Trigonal Hf3Ru4Al from first principles

The starting structure is a guess, made by putting other elements into another crystal's structure, and relaxing or resizing it with learned potentials.

Structure relaxed by r2SCAN in our DFT code. Relaxed separately: the hybrid HSE06 (our DFT code), PBEsol (our DFT code) and the machine-learned potential PET-OMat-S.

Computing times, on virtual CPUs of a shared AMD EPYC server
Method | k-points | One run
r2SCAN (our DFT code) | 9×9×9 | 82 s on 1 CPU
PBEsol (our DFT code) | 9×9×9 | 62 s on 1 CPU
v2-sregTM (VASP) | 9×9×9 | not given
LAK (VASP) | 9×9×9 | not given
HSE06 (our DFT code) | 7×7×7 | 38 s on 8 CPUs
PET-OMat-S | n/a | under 1 s on 1 CPU
PBEsol+DMFT (w2dynamics) | 10×10×10 | not given
One run is the wall time to compute the 8-atom cell from scratch, at fixed geometry with those k-points, plus any analysis of its bands, orbitals and charges, which differs between methods. DMFT's k-points and times are for primitive cells, which can have fewer atoms, and one run covers its bands and all the iterations of its loop.

HSE06 tends to make a metal's bands too wide and its moments too large, so a GGA is often nearer to measurement. The density of states is a broadened average over interpolated bands, and can be 20% or more from the value at the Fermi level itself.

{"space_group": "R-3m (No. 166, hexagonal axes)", "abc_angstrom": [4.491, 4.491, 21.955], "angles": [90, 90, 120], "sites": [["Al", "3b", 0, 0, 0.5], ["Ru", "6c", 0, 0, 0.1245], ["Ru", "6c", 0, 0, 0.3758], ["Hf", "3a", 0, 0, 0], ["Hf", "6c", 0, 0, 0.2454]]}

At 0 K, PBEsol finds no imaginary vibration at the zone centre.

Property | Method and value
Formation energy (eV/atom) | r2SCAN gives −0.853, HSE06 gives −0.999, PBEsol gives −0.751, PET-OMat-S gives −0.785
Volume per atom (Å³) | r2SCAN gives 15.98, HSE06 gives 15.91, PBEsol gives 15.73, PET-OMat-S gives 16.19
Bulk modulus (GPa) | r2SCAN gives 212, HSE06 gives 217, PBEsol gives 216, PET-OMat-S gives 196
Density of states at E_F (states/eV per atom) | r2SCAN gives 0.40, HSE06 gives 0.33, PBEsol gives 0.40
Shear modulus (GPa) | r2SCAN gives 103, HSE06 gives 113, PBEsol gives 102, PET-OMat-S gives 93
Debye temperature from elasticity (K) | r2SCAN gives 377, HSE06 gives 394, PBEsol gives 375, PET-OMat-S gives 361
Highest phonon at Γ (cm⁻¹) | HSE06 gives 277, PBEsol gives 279, PET-OMat-S gives 266

It has no band gap in r2SCAN. It has none in HSE06 either. Dynamical mean-field theory (PBEsol+DMFT in w2dynamics; U = 4.7 eV and J = 0.62 eV on Ru d) describes the paramagnet at 600 K. Such results depend on U and J. The paramagnet is a Fermi liquid. It has a mass enhancement of 1.1 and no large unscreened d moment.